Relaxed surfaces of Sb4Se5Te (P21/m)

Miller indices refer to the conventional cell with roughly a = 12.2 Å, b = 4.0 Å, c = 11.8 Å, beta = 90.8°. A slab's termination, or an adsorbate's site, needn't be the most stable one. Unless it was free, the lattice is the bulk crystal's, which may come from another functional.

A (100) slab (8 Sb, 10 Se and 2 Te atoms), relaxed in r2SCAN+rVV10 with the first 7 atoms held:
20
Lattice="4.035 0 0 0 11.6635 0 0 0 25.4605" pbc="T T F"
Te 1.009 7.355 10.545
Se 3.026 0.427 11.352
Sb 3.026 5.135 11.59
Se 1.009 3.351 12.367
Se 3.026 9.235 13.327
Sb 1.009 11.034 14.098
Se 1.009 6.306 14.315
Se 3.026 8.131 7.105
Sb 1.009 6.431 7.924
Se 1.009 11.123 8.047
Te 3.026 4.082 8.978
Sb 3.026 9.846 9.267
Sb 1.009 1.819 10.18
Se 3.026 1.306 15.145
Sb 3.026 7.697 15.467
Sb 1.009 3.815 16.259
Se 1.009 9.953 16.45
Sb 3.026 0.351 17.522
Se 3.026 5.048 17.488
Se 1.009 2.061 18.344

A (30-1) slab (24 Sb, 30 Se and 6 Te atoms), relaxed in r2SCAN+rVV10 with the first 30 atoms held:
60
Lattice="4.035 0 0 0 36.8617 0 0 0 28.4806" pbc="T T F"
Se 3.026 9.825 11.505
Sb 1.009 12 11.882
Se 3.026 13.953 12.018
Sb 3.026 25.844 12.101
Sb 3.026 18.396 12.308
Sb 1.009 29.478 12.332
Sb 1.009 22.03 12.538
Se 1.009 33.921 12.621
Sb 3.026 35.874 12.757
Se 1.009 1.188 13.134
Sb 3.026 3.729 13.31
Se 1.009 24.954 13.658
Se 3.026 28.049 13.653
Se 1.009 5.381 13.961
Te 1.009 16.644 14.025
Te 3.026 20.217 14.455
Se 3.026 31.481 14.519
Se 1.009 8.812 14.827
Se 3.026 11.908 14.823
Sb 1.009 33.132 15.171
Se 3.026 35.674 15.346
Sb 1.009 0.988 15.724
Se 3.026 2.94 15.859
Sb 3.026 14.832 15.942
Sb 3.026 7.384 16.149
Sb 1.009 18.465 16.173
Sb 1.009 11.017 16.38
Se 1.009 22.909 16.463
Sb 3.026 24.861 16.598
Se 1.009 27.037 16.976
Se 1.009 31.214 7.307
Se 3.026 34.552 7.707
Sb 3.026 29.679 8.55
Se 1.009 8.04 8.75
Sb 3.026 9.984 8.948
Sb 1.009 33.324 8.898
Se 1.009 12.166 9.304
Sb 3.026 14.76 9.53
Se 1.009 16.451 9.915
Te 1.009 27.745 10.118
Se 3.026 5.502 10.626
Te 3.026 31.302 10.791
Se 1.009 19.84 11.005
Se 3.026 22.971 10.993
Sb 1.009 7.156 11.259
Sb 3.026 29.706 17.222
Se 1.009 13.891 17.488
Se 3.026 17.022 17.476
Te 1.009 5.559 17.69
Se 1.009 31.36 17.854
Te 3.026 9.116 18.363
Se 3.026 20.41 18.565
Sb 1.009 22.102 18.951
Se 3.026 24.695 19.176
Sb 1.009 26.877 19.533
Sb 3.026 3.538 19.583
Se 3.026 28.822 19.73
Sb 1.009 7.183 19.931
Se 1.009 2.309 20.773
Se 3.026 5.648 21.173

A (20-1) slab (16 Sb, 20 Se and 4 Te atoms), relaxed in r2SCAN+rVV10:
40
Lattice="4.035 0 0 0 26.1328 0 0 0 25.0167" pbc="T T F"
Te 1.009 15.849 7.495
Sb 3.026 3.613 8.086
Se 1.009 5.348 8.201
Se 1.009 0.982 8.345
Sb 3.026 24.925 8.416
Se 3.026 11.892 8.602
Se 1.009 22.972 8.566
Se 1.009 8.777 9.041
Sb 1.009 17.948 9.267
Sb 3.026 14.561 9.509
Sb 1.009 11.178 10.332
Sb 3.026 7.601 10.549
Se 3.026 3.265 10.663
Se 3.026 20.784 10.825
Sb 1.009 1.287 10.922
Se 3.026 17.148 10.867
Se 3.026 25.213 10.972
Sb 1.009 22.508 11.181
Se 1.009 14.036 11.312
Te 3.026 9.706 12.428
Te 1.009 6.098 12.589
Se 3.026 1.768 13.704
Sb 3.026 19.429 13.835
Se 1.009 16.724 14.045
Sb 3.026 14.517 14.095
Se 1.009 24.789 14.15
Se 1.009 21.154 14.191
Se 1.009 12.54 14.354
Sb 1.009 8.204 14.468
Sb 3.026 4.626 14.685
Sb 1.009 1.243 15.508
Sb 3.026 23.989 15.749
Se 3.026 7.027 15.975
Se 1.009 3.912 16.414
Se 3.026 18.965 16.451
Sb 1.009 17.012 16.6
Se 3.026 14.822 16.672
Se 3.026 10.456 16.816
Sb 1.009 12.191 16.931
Te 3.026 26.088 17.521

A (201) slab (16 Sb, 20 Se and 4 Te atoms), relaxed in r2SCAN+rVV10:
40
Lattice="4.035 0 0 0 26.4617 0 0 0 24.7795" pbc="T T F"
Se 3.026 23.094 7.578
Sb 1.009 8.764 7.995
Te 3.026 11.601 7.959
Se 3.026 7.033 8.132
Sb 1.009 14.02 8.211
Se 3.026 15.974 8.408
Se 1.009 0.706 8.748
Sb 3.026 21.031 8.981
Se 3.026 3.74 9.126
Sb 1.009 24.332 9.45
Sb 3.026 1.405 10.436
Sb 1.009 4.988 10.597
Se 1.009 9.208 10.555
Sb 3.026 11.212 10.743
Se 1.009 18.148 10.71
Se 1.009 21.723 10.653
Te 1.009 13.59 10.968
Sb 3.026 16.414 11.039
Se 3.026 24.803 11.23
Se 1.009 3.014 12.286
Se 3.026 6.244 12.493
Se 1.009 10.916 13.549
Sb 1.009 19.306 13.741
Te 3.026 22.129 13.812
Sb 1.009 24.507 14.037
Se 3.026 13.996 14.126
Se 3.026 17.571 14.069
Se 3.026 0.049 14.225
Sb 3.026 4.27 14.183
Sb 1.009 7.852 14.344
Sb 3.026 11.387 15.329
Se 1.009 5.518 15.654
Sb 1.009 14.689 15.799
Se 3.026 8.552 16.032
Se 1.009 19.745 16.372
Se 1.009 2.225 16.647
Sb 3.026 21.7 16.568
Sb 3.026 0.493 16.784
Te 1.009 24.119 16.82
Se 1.009 12.625 17.201
